Relaxed structures from a DFT study of H on Ge's site in GeSi3 (P-4m2)

They can include metastable forms and reference structures, such as a clean host or a free molecule. Learned potentials proposed many of the starting structures, and made any amorphous part.

A periodic cell (Ge11HSi36, charge -1), relaxed in HSE06:
48
Lattice="-3.8855 -7.7711 -5.4926 3.8855 -7.7711 5.4926 -7.7711 3.8855 5.4926" pbc="T T T"
Si -3.918 -6.306 -4.052
Si -2.003 -9.675 -2.713
Si -5.844 -5.888 -2.737
Si -1.979 -5.853 -2.725
Si -1.956 -11.697 -1.43
Si -1.918 -7.762 -1.352
Si -5.818 -3.903 -1.412
Si -1.963 -3.845 -1.409
Si -5.909 -7.77 -1.327
Ge -0.041 -11.92 0.034
Ge -3.9 -7.753 0.001
Ge -7.766 -3.894 -0.006
Ge -3.896 -3.869 0.025
Ge -0.043 -3.622 0.039
Ge -0.001 -7.769 0.057
Si 0.017 -9.821 1.409
Si -3.875 -9.713 1.367
Si -7.829 -5.812 1.436
Si -3.921 -5.826 1.423
Si 0.009 -5.73 1.42
Si -7.807 -1.946 1.403
Si -3.926 -1.905 1.417
Si -0.048 -1.439 1.419
Si -5.816 -9.705 2.692
Si -1.942 -9.727 2.735
Si -1.954 -5.818 2.744
Si 1.92 -9.647 2.783
Si 1.904 -5.92 2.813
Si -5.878 -5.839 2.779
Si -5.875 -1.927 2.771
Si -1.964 -1.88 2.757
Si -5.75 -11.659 3.99
Si -5.874 -7.817 4.103
Si -1.953 -7.777 4.086
Si -5.856 -3.882 4.106
Si -1.942 -3.867 4.072
Si -5.879 0.04 4.11
Si 2.128 -7.796 4.273
H -7.033 -11.641 4.754
Ge 0.025 -7.79 5.427
Ge -3.913 -7.777 5.484
Ge -3.89 -3.88 5.488
Ge 0.001 -3.901 5.481
Ge -3.961 0.001 5.56
Si 0.002 -5.871 6.856
Si -3.92 -5.834 6.893
Si -3.941 -1.962 6.925
Si -1.932 -5.845 8.183

A periodic cell (Ge11HSi36, charge -2, net moment 1 μB), relaxed in HSE06:
48
Lattice="-3.8855 -7.7711 -5.4926 3.8855 -7.7711 5.4926 -7.7711 3.8855 5.4926" pbc="T T T"
Si -5.811 -5.85 -2.755
Si -2.037 -9.709 -2.743
Si -2.022 -5.819 -2.739
Si -1.947 -11.682 -1.423
Si -5.877 -7.774 -1.381
Si -1.938 -7.764 -1.401
Si -5.836 -3.903 -1.396
Si -1.947 -3.86 -1.399
Ge -3.896 -7.758 -0.009
Ge -0.027 -7.771 0.041
Ge -7.784 -3.884 0.012
Ge -3.892 -3.87 0.022
Ge -0.045 -11.819 0.058
Ge -0.04 -3.723 0.07
Si -0.031 -13.934 1.35
Si -0.045 -1.585 1.328
Si 0.013 -9.778 1.406
Si -3.881 -9.708 1.377
Si -7.835 -5.823 1.432
Si -3.916 -5.829 1.418
Si 0.01 -5.774 1.413
Si -7.824 -1.939 1.423
Si -3.908 -1.912 1.419
Si -5.824 -9.702 2.711
Si -1.944 -9.722 2.749
Si -1.927 -1.923 2.736
Si 1.912 -9.642 2.809
Si 1.906 -5.922 2.826
Si -5.874 -5.837 2.773
Si -1.952 -5.827 2.754
Si -5.866 -1.928 2.765
Si -5.777 -11.657 4.016
Si -5.879 -7.798 4.114
Si -1.942 -7.777 4.105
Si -5.861 -3.881 4.107
Si -1.958 -3.871 4.085
Si -5.882 0.023 4.119
Si 2.181 -7.792 4.29
H -7.052 -11.632 4.79
Ge 0.058 -7.785 5.435
Ge -3.911 -7.773 5.496
Ge -3.9 -3.889 5.506
Ge -0.003 -3.902 5.488
Ge -3.93 -0.003 5.528
Si 0.006 -5.868 6.875
Si -3.93 -5.835 6.915
Si -3.94 -1.954 6.925
Si -1.936 -5.845 8.204

A periodic cell (Ge11HSi36, charge -3), relaxed in HSE06:
48
Lattice="-3.8855 -7.7711 -5.4926 3.8855 -7.7711 5.4926 -7.7711 3.8855 5.4926" pbc="T T T"
Si -2.055 -9.773 -2.85
Si -5.842 -5.824 -2.736
Si -1.938 -11.692 -1.461
Si -1.944 -7.845 -1.461
Si -5.816 -7.817 -1.444
Si -5.858 -3.898 -1.377
Si -1.909 -3.917 -1.426
Ge -7.895 -3.923 -0.091
Ge -3.874 -7.8 -0.014
Ge -0.009 -7.754 -0.01
Ge -3.865 -3.892 -0.014
Ge 0.013 -3.816 0.046
H -0.283 -14.631 0.389
Si -0.021 -1.639 1.13
Si -0.028 -13.54 1.395
Si -3.903 -9.742 1.407
Si 0.038 -9.697 1.4
Si -7.809 -5.846 1.369
Si -3.87 -5.848 1.387
Si 0.055 -5.81 1.4
Si -7.781 -2.003 1.353
Si -3.848 -1.94 1.387
Si -1.93 -9.734 2.736
Si -5.843 -5.868 2.718
Si -1.912 -5.856 2.741
Si -9.722 -1.983 2.719
Si -5.823 -1.97 2.712
Si -1.841 -1.976 2.665
Si -5.832 -9.841 2.788
Si 1.962 -9.687 2.793
Si 1.973 -5.972 2.823
Si -5.832 -7.829 4.056
Si -1.887 -7.802 4.102
Si -5.824 -3.916 4.069
Si -1.937 -3.889 4.065
Si -5.843 -0.019 4.063
Si -6.171 -11.726 4.239
Si 2.347 -7.867 4.302
Ge 0.145 -7.799 5.417
Ge -3.876 -7.797 5.471
Ge -7.776 -7.73 5.477
Ge -3.877 -3.925 5.497
Ge 0.016 -3.919 5.484
Ge -3.88 -0.045 5.471
Si -3.881 -5.876 6.903
Si -0.012 -5.88 6.877
Si -3.883 -1.974 6.907
Si -1.934 -5.799 8.264

A periodic cell (Ge11HSi36, charge +1), relaxed in DD-RSH-CAM:
48
Lattice="-3.8855 -7.7711 -5.4926 3.8855 -7.7711 5.4926 -7.7711 3.8855 5.4926" pbc="T T T"
Si -2.029 -9.682 -2.824
Si -2.018 -5.895 -2.843
Si -5.888 -5.869 -2.746
Si -1.98 -11.638 -1.429
Si -5.871 -7.791 -1.38
Si -1.975 -7.781 -1.425
Si -5.811 -3.9 -1.419
Si -1.983 -3.94 -1.446
Ge -0.024 -11.689 -0.028
Ge -3.9 -7.774 -0.012
Ge -0.015 -7.782 -0.005
Ge -7.744 -3.906 -0.018
Ge -3.893 -3.906 0
Si -0.138 -13.675 1.349
Si -3.872 -9.71 1.384
Si -7.806 -5.836 1.399
Si -3.908 -5.846 1.407
Si -7.803 -1.96 1.384
Si -3.953 -1.965 1.413
Si -0.147 -1.922 1.356
Si 0.039 -9.712 1.479
Si 0.035 -5.851 1.479
Si -5.802 -9.711 2.723
Si -1.938 -9.728 2.747
Si -5.861 -5.842 2.75
Si -1.953 -5.836 2.746
Si 2.008 -9.696 2.838
Si 2 -5.875 2.846
Si -5.884 -1.965 2.756
Si -2.02 -1.941 2.751
Si -5.763 -11.655 4.036
Si -5.825 -7.787 4.082
Si -1.942 -7.781 4.085
Si -5.845 -3.903 4.089
Si -1.956 -3.902 4.085
Si -5.838 -0.014 4.081
Si 2.076 -7.791 4.356
H -6.941 -11.617 4.922
Ge -7.803 0.001 5.444
Ge -3.891 -7.778 5.502
Ge 0 -7.79 5.516
Ge -3.899 -3.895 5.497
Ge -0.017 -3.892 5.49
Ge -3.926 -0.024 5.524
Si -3.892 -5.834 6.909
Si -0.043 -5.839 6.896
Si -3.887 -1.971 6.922
Si -1.958 -5.843 8.235

A periodic cell (Ge11HSi36, net moment 1 μB), relaxed in DD-RSH-CAM:
48
Lattice="-3.8855 -7.7711 -5.4926 3.8855 -7.7711 5.4926 -7.7711 3.8855 5.4926" pbc="T T T"
Si -3.923 -6.173 -4.05
Si -1.992 -9.677 -2.722
Si -5.833 -5.864 -2.717
Si -1.973 -5.851 -2.735
Si -1.952 -11.669 -1.408
Si -1.926 -7.761 -1.365
Si -5.843 -3.894 -1.39
Si -1.976 -3.875 -1.388
Si -5.885 -7.769 -1.341
Ge -0.022 -11.879 0.021
Ge -3.892 -7.752 0.008
Ge 0.001 -7.771 0.049
Ge -7.805 -3.889 0.005
Ge -3.913 -3.878 0.038
Ge -0.039 -3.668 0.025
Si 0.01 -9.808 1.412
Si -3.865 -9.705 1.384
Si -7.819 -5.815 1.434
Si -3.912 -5.831 1.438
Si -0.001 -5.744 1.416
Si -7.802 -1.94 1.409
Si -3.913 -1.932 1.446
Si -0.049 -1.59 1.435
Si -5.808 -9.702 2.701
Si -1.934 -9.732 2.75
Si -5.871 -5.834 2.776
Si -1.945 -5.816 2.755
Si 1.935 -5.832 2.761
Si -5.873 -1.93 2.775
Si -1.957 -1.906 2.777
Si -5.804 -11.654 3.999
Si -5.853 -7.805 4.093
Si -1.93 -7.778 4.081
Si 1.933 -7.787 4.083
Si -5.85 -3.884 4.102
Si -1.94 -3.878 4.091
Si -5.869 0.031 4.105
H -7.08 -11.638 4.757
Ge -3.893 -7.783 5.48
Ge 0.019 -7.787 5.502
Ge -3.891 -3.886 5.491
Ge 0.002 -3.893 5.498
Ge -3.943 0.008 5.541
Si -3.888 -5.842 6.883
Si 0.016 -5.843 6.894
Si -3.903 -1.954 6.905
Si -5.821 -5.844 8.239
Si -1.93 -5.845 8.201

A periodic cell (Ge11HSi36, charge -1), relaxed in DD-RSH-CAM:
48
Lattice="-3.8855 -7.7711 -5.4926 3.8855 -7.7711 5.4926 -7.7711 3.8855 5.4926" pbc="T T T"
Si -3.919 -6.309 -4.063
Si -2.01 -9.676 -2.72
Si -5.84 -5.887 -2.741
Si -1.984 -5.854 -2.73
Si -1.953 -11.694 -1.434
Si -1.919 -7.763 -1.359
Si -5.819 -3.903 -1.418
Si -1.962 -3.848 -1.413
Si -5.91 -7.771 -1.334
Ge -0.039 -11.918 0.037
Ge -3.901 -7.753 0
Ge -7.77 -3.895 -0.007
Ge -3.897 -3.869 0.025
Ge -0.044 -3.624 0.042
Ge -0.001 -7.768 0.056
Si 0.02 -9.819 1.416
Si -3.876 -9.713 1.372
Si -7.831 -5.813 1.441
Si -3.922 -5.827 1.427
Si 0.011 -5.732 1.426
Si -7.808 -1.946 1.407
Si -3.926 -1.905 1.422
Si -0.05 -1.435 1.407
Si -5.818 -9.706 2.695
Si -1.941 -9.726 2.735
Si -1.953 -5.818 2.743
Si 1.923 -9.642 2.789
Si 1.907 -5.923 2.82
Si -5.879 -5.838 2.779
Si -5.876 -1.928 2.771
Si -1.959 -1.881 2.751
Si -5.762 -11.659 3.995
Si -5.874 -7.815 4.101
Si -1.949 -7.776 4.082
Si -5.854 -3.882 4.102
Si -1.939 -3.866 4.066
Si -5.882 0.038 4.107
Si 2.148 -7.795 4.286
H -7.048 -11.641 4.754
Ge 0.032 -7.79 5.427
Ge -3.91 -7.777 5.484
Ge -3.887 -3.879 5.487
Ge 0.003 -3.901 5.481
Ge -3.962 0 5.559
Si 0.001 -5.87 6.863
Si -3.92 -5.834 6.897
Si -3.942 -1.962 6.93
Si -1.935 -5.844 8.186

A periodic cell (Ge11HSi36, charge -2, net moment 1 μB), relaxed in DD-RSH-CAM:
48
Lattice="-3.8855 -7.7711 -5.4926 3.8855 -7.7711 5.4926 -7.7711 3.8855 5.4926" pbc="T T T"
Si -5.805 -5.85 -2.76
Si -2.046 -9.708 -2.747
Si -2.03 -5.818 -2.742
Si -1.945 -11.68 -1.43
Si -5.877 -7.774 -1.389
Si -1.938 -7.764 -1.409
Si -5.839 -3.905 -1.401
Si -1.946 -3.861 -1.404
Ge -3.896 -7.758 -0.01
Ge -0.028 -7.771 0.042
Ge -7.789 -3.883 0.013
Ge -3.892 -3.87 0.021
Ge -0.046 -11.821 0.059
Ge -0.04 -3.721 0.072
Si -0.031 -13.943 1.341
Si -0.045 -1.575 1.317
Si 0.017 -9.779 1.412
Si -3.881 -9.708 1.383
Si -7.839 -5.823 1.437
Si -3.916 -5.829 1.424
Si 0.014 -5.773 1.419
Si -7.828 -1.938 1.429
Si -3.906 -1.911 1.423
Si -5.825 -9.704 2.714
Si -1.942 -9.723 2.749
Si -1.921 -1.923 2.73
Si 1.914 -9.638 2.817
Si 1.908 -5.927 2.833
Si -5.876 -5.837 2.773
Si -1.95 -5.827 2.753
Si -5.866 -1.928 2.764
Si -5.792 -11.657 4.02
Si -5.881 -7.798 4.111
Si -1.938 -7.777 4.102
Si -5.861 -3.881 4.102
Si -1.959 -3.87 4.079
Si -5.883 0.023 4.115
Si 2.204 -7.793 4.299
H -7.064 -11.631 4.794
Ge 0.068 -7.785 5.431
Ge -3.91 -7.772 5.496
Ge -3.9 -3.89 5.507
Ge -0.002 -3.902 5.487
Ge -3.929 -0.003 5.528
Si 0.007 -5.868 6.879
Si -3.932 -5.835 6.922
Si -3.942 -1.954 6.932
Si -1.936 -5.843 8.206

A periodic cell (Ge11HSi36, charge -3), relaxed in DD-RSH-CAM:
48
Lattice="-3.8855 -7.7711 -5.4926 3.8855 -7.7711 5.4926 -7.7711 3.8855 5.4926" pbc="T T T"
Si -2.062 -9.772 -2.856
Si -5.842 -5.825 -2.739
Si -1.939 -11.69 -1.468
Si -5.815 -7.819 -1.451
Si -1.944 -7.847 -1.468
Si -5.86 -3.9 -1.381
Si -1.907 -3.919 -1.432
Ge -7.901 -3.924 -0.093
Ge -3.873 -7.801 -0.013
Ge -0.01 -7.753 -0.008
Ge -3.864 -3.892 -0.014
Ge 0.014 -3.811 0.05
H -0.286 -14.636 0.384
Si -0.021 -1.623 1.122
Si -0.03 -13.549 1.39
Si -3.905 -9.742 1.416
Si 0.042 -9.697 1.407
Si -7.812 -5.846 1.373
Si -3.87 -5.848 1.392
Si 0.059 -5.808 1.406
Si -7.782 -2.003 1.357
Si -3.846 -1.939 1.39
Si -1.929 -9.735 2.737
Si -5.845 -5.869 2.716
Si -1.91 -5.855 2.741
Si -9.726 -1.985 2.715
Si -5.823 -1.97 2.71
Si -1.835 -1.975 2.659
Si -5.834 -9.847 2.794
Si 1.964 -9.684 2.801
Si 1.974 -5.976 2.829
Si -5.832 -7.83 4.049
Si -1.883 -7.802 4.098
Si -5.824 -3.917 4.064
Si -1.937 -3.886 4.059
Si -5.843 -0.019 4.058
Si -6.184 -11.727 4.246
Si 2.36 -7.866 4.308
Ge 0.153 -7.798 5.414
Ge -3.875 -7.796 5.47
Ge -7.776 -7.73 5.476
Ge -3.877 -3.926 5.497
Ge 0.016 -3.918 5.485
Ge -3.879 -0.046 5.471
Si -3.882 -5.877 6.91
Si -0.016 -5.881 6.882
Si -3.884 -1.975 6.914
Si -1.935 -5.795 8.27
